Relaxed structures from a DFT study of HfCl4 adsorbed on Ge(111), with one H on each top Ge atom

They can include metastable forms and reference structures, such as a clean host or a free molecule. Learned potentials proposed many of the starting structures, and made any amorphous part.

A slab (Cl4Ge54H18Hf), relaxed in r2SCAN+rVV10 with the first 27 atoms held:
77
Lattice="11.9997 0 0 -5.9999 10.3921 0 0 0 31" pbc="T T F"
H 0 0 5
H 4 0 5
H 8 0 5
H -2 3.464 5
H 2 3.464 5
H 6 3.464 5
H -4 6.928 5
H 0 6.928 5
H 4 6.928 5
Ge 0 0 6.541
Ge 4 0 6.541
Ge 8 0 6.541
Ge -2 3.464 6.541
Ge 2 3.464 6.541
Ge 6 3.464 6.541
Ge -4 6.928 6.541
Ge 0 6.928 6.541
Ge 4 6.928 6.541
Ge 0 2.309 7.358
Ge 4 2.309 7.358
Ge 8 2.309 7.358
Ge -2 5.773 7.358
Ge 2 5.773 7.358
Ge 6 5.773 7.358
Ge -4 9.237 7.358
Ge 0 9.237 7.358
Ge 4 9.237 7.358
Ge 0.002 2.309 9.794
Ge 4.001 2.307 9.79
Ge 8.003 2.307 9.79
Ge -1.995 5.772 9.799
Ge 2 5.772 9.799
Ge 6.002 5.773 9.79
Ge -3.997 9.235 9.793
Ge 0.002 9.233 9.799
Ge 4.001 9.235 9.793
Ge 2.003 1.151 10.604
Ge 6.004 1.152 10.603
Ge 10.005 1.151 10.604
Ge 0.004 4.615 10.627
Ge 4.005 4.615 10.602
Ge 8.003 4.616 10.602
Ge -1.997 8.08 10.626
Ge 2.005 8.08 10.626
Ge 6.003 8.081 10.604
Ge 2.003 1.149 13.04
Ge 10.007 1.149 13.039
Ge 6.005 1.154 13.037
Ge 4.01 4.612 13.036
Ge 8.002 4.613 13.036
Ge 6.005 8.082 13.04
Ge 0.006 4.591 13.08
Ge -2.015 8.09 13.077
Ge 2.026 8.09 13.077
Ge 4.007 0.015 13.837
Ge 8.006 0.015 13.837
Ge 2.027 3.449 13.837
Ge 9.988 3.45 13.837
Ge 6.007 3.459 13.825
Ge 0.007 6.924 13.791
Ge 4.024 6.912 13.837
Ge 7.989 6.913 13.836
Ge -5.994 10.388 13.83
H 4.009 0.055 15.374
H 8.008 0.055 15.374
H 2.069 3.425 15.373
H 9.95 3.425 15.373
H 6.009 3.459 15.366
H 0.009 6.926 15.363
H 4.063 6.889 15.373
H 7.955 6.89 15.373
H -5.991 10.386 15.371
Cl 0.012 4.65 17.186
Cl -1.947 8.04 17.218
Cl 1.967 8.043 17.215
Hf 0.011 6.905 17.717
Cl 0.014 6.878 20.019

A slab (Cl4Ge54H18Hf), relaxed in r2SCAN+rVV10 with the first 27 atoms held:
77
Lattice="11.9997 0 0 -5.9999 10.3921 0 0 0 31" pbc="T T F"
H 0 0 5
H 4 0 5
H 8 0 5
H -2 3.464 5
H 2 3.464 5
H 6 3.464 5
H -4 6.928 5
H 0 6.928 5
H 4 6.928 5
Ge 0 0 6.541
Ge 4 0 6.541
Ge 8 0 6.541
Ge -2 3.464 6.541
Ge 2 3.464 6.541
Ge 6 3.464 6.541
Ge -4 6.928 6.541
Ge 0 6.928 6.541
Ge 4 6.928 6.541
Ge 0 2.309 7.358
Ge 4 2.309 7.358
Ge 8 2.309 7.358
Ge -2 5.773 7.358
Ge 2 5.773 7.358
Ge 6 5.773 7.358
Ge -4 9.237 7.358
Ge 0 9.237 7.358
Ge 4 9.237 7.358
Ge 0.001 2.307 9.794
Ge 4.002 2.308 9.79
Ge 8.003 2.308 9.794
Ge -1.998 5.772 9.794
Ge 2.002 5.773 9.794
Ge 6.002 5.773 9.794
Ge -3.999 9.235 9.794
Ge 0.003 9.235 9.794
Ge 4.002 9.236 9.797
Ge 2.004 1.153 10.606
Ge 6.002 1.153 10.605
Ge 10.003 1.152 10.616
Ge 0.004 4.616 10.61
Ge 4.003 4.615 10.606
Ge 8.003 4.616 10.61
Ge -1.997 8.08 10.61
Ge 2.003 8.08 10.616
Ge 6.004 8.08 10.616
Ge 2.008 1.153 13.044
Ge 6.001 1.153 13.042
Ge 0.005 4.615 13.049
Ge 4.005 4.612 13.043
Ge 8.005 4.615 13.05
Ge -1.995 8.079 13.049
Ge 10.005 1.153 13.059
Ge 2.003 8.078 13.059
Ge 6.006 8.078 13.059
Ge 0.012 -0.001 13.829
Ge 7.999 0 13.827
Ge -1.994 3.463 13.836
Ge 2.006 3.46 13.831
Ge 6.006 3.46 13.831
Ge -3.991 6.922 13.837
Ge 0.003 6.922 13.836
Ge 4.006 6.917 13.828
Ge -1.994 10.388 13.831
H 0.037 0.011 15.369
H 7.976 0.013 15.367
H -1.991 3.476 15.378
H 2.011 3.457 15.373
H 6.006 3.456 15.373
H -3.977 6.915 15.378
H -0.007 6.913 15.377
H 4.009 6.888 15.368
H -1.991 10.39 15.373
Cl 9.984 1.02 17.55
Cl 2.1 8.146 17.54
Cl 5.869 8.149 17.569
Hf 3.978 9.237 18.305
Cl 3.956 9.241 20.604

A slab (Cl4Ge54H18Hf), relaxed in r2SCAN+rVV10 with the first 27 atoms held:
77
Lattice="11.9997 0 0 -5.9999 10.3921 0 0 0 31" pbc="T T F"
H 0 0 5
H 4 0 5
H 8 0 5
H -2 3.464 5
H 2 3.464 5
H 6 3.464 5
H -4 6.928 5
H 0 6.928 5
H 4 6.928 5
Ge 0 0 6.541
Ge 4 0 6.541
Ge 8 0 6.541
Ge -2 3.464 6.541
Ge 2 3.464 6.541
Ge 6 3.464 6.541
Ge -4 6.928 6.541
Ge 0 6.928 6.541
Ge 4 6.928 6.541
Ge 0 2.309 7.358
Ge 4 2.309 7.358
Ge 8 2.309 7.358
Ge -2 5.773 7.358
Ge 2 5.773 7.358
Ge 6 5.773 7.358
Ge -4 9.237 7.358
Ge 0 9.237 7.358
Ge 4 9.237 7.358
Ge 0.003 2.308 9.792
Ge 4.003 2.308 9.792
Ge 8.003 2.308 9.795
Ge -1.997 5.772 9.795
Ge 2.003 5.774 9.796
Ge 6.003 5.772 9.795
Ge -3.997 9.236 9.792
Ge 0.004 9.235 9.796
Ge 4.001 9.235 9.796
Ge 2.004 1.153 10.606
Ge 6.003 1.153 10.609
Ge 10.005 1.153 10.61
Ge 0.005 4.616 10.61
Ge 4.004 4.615 10.609
Ge 8.004 4.617 10.613
Ge -1.996 8.081 10.61
Ge 2.004 8.081 10.623
Ge 6.005 8.082 10.61
Ge 2.007 1.152 13.043
Ge 6.003 1.153 13.048
Ge 10.009 1.153 13.048
Ge 0.007 4.614 13.049
Ge 4.006 4.613 13.048
Ge -1.996 8.082 13.049
Ge 6.009 8.082 13.049
Ge 8.006 4.616 13.053
Ge 2.006 8.08 13.069
Ge 8.007 0.006 13.829
Ge -1.992 3.46 13.834
Ge 2.008 3.458 13.832
Ge 6.007 3.46 13.834
Ge -3.992 6.925 13.834
Ge 0 6.92 13.831
Ge 4.016 6.92 13.83
Ge -5.989 10.391 13.831
Ge -1.995 10.39 13.832
H 0.026 0.004 15.372
H 3.997 0.003 15.373
H 8.009 0.039 15.368
H 2.01 3.445 15.374
H -1.987 3.457 15.376
H 6.006 3.457 15.376
H -3.99 6.927 15.377
H -0.024 6.903 15.371
H 4.047 6.9 15.369
Cl 3.925 9.186 17.513
Cl 2.041 5.923 17.568
Cl 0.157 9.186 17.562
Hf 2.052 8.106 18.302
Cl 2.088 8.131 20.6
